Relaxed point defects in SrInN (P4/nmm)

Each is one defect in a periodic cell, named by the atoms that it adds and removes. Nearby atoms may have rearranged, and its site needn't be the most stable one. Unless it was free, the lattice is the bulk crystal's, which may come from another functional.

One N vacancy (In16N15Sr16), relaxed in r2SCAN:
47
Lattice="-7.7635 -7.7635 0 0 7.7635 8.3008 -15.527 15.527 16.6017" pbc="T T T"
In -0.924 2.865 3.444
In -4.844 -0.979 3.464
In -10.675 -2.911 4.854
In -6.793 0.97 4.875
N -10.719 0.97 6.97
N -6.793 0.97 6.953
N -6.793 4.897 6.97
N -2.911 4.852 6.957
Sr -12.502 -1.084 7.141
Sr -8.722 -0.958 7.127
Sr -8.722 2.899 7.127
Sr -4.865 2.899 7.127
Sr -6.793 4.853 9.518
Sr -2.912 8.734 9.518
Sr -10.675 4.852 9.562
N -12.636 2.891 9.675
N -8.74 2.918 9.665
N -8.714 6.813 9.675
N -4.873 6.813 9.675
Sr -6.793 8.734 9.668
In -12.662 6.839 11.745
In -8.742 6.785 11.764
In -8.742 10.683 11.764
In -4.844 10.683 11.764
In -18.438 4.852 13.155
In -14.557 4.892 13.19
In -10.715 8.734 13.19
In -14.557 8.734 13.321
N -18.394 8.734 15.271
N -14.557 12.571 15.271
N -10.675 12.616 15.257
Sr -16.611 6.68 15.442
Sr -20.392 6.805 15.427
Sr -16.611 10.788 15.442
Sr -12.502 10.788 15.442
Sr -14.557 12.615 17.818
Sr -14.557 16.497 17.804
Sr -10.674 16.497 17.818
Sr -18.438 12.616 17.863
N -20.373 10.681 17.965
N -16.477 10.654 17.976
N -16.504 14.55 17.965
N -12.609 14.55 17.965
In -16.451 14.603 20.046
In -12.662 18.392 20.046
In -22.32 12.576 21.491
In -18.398 16.497 21.491
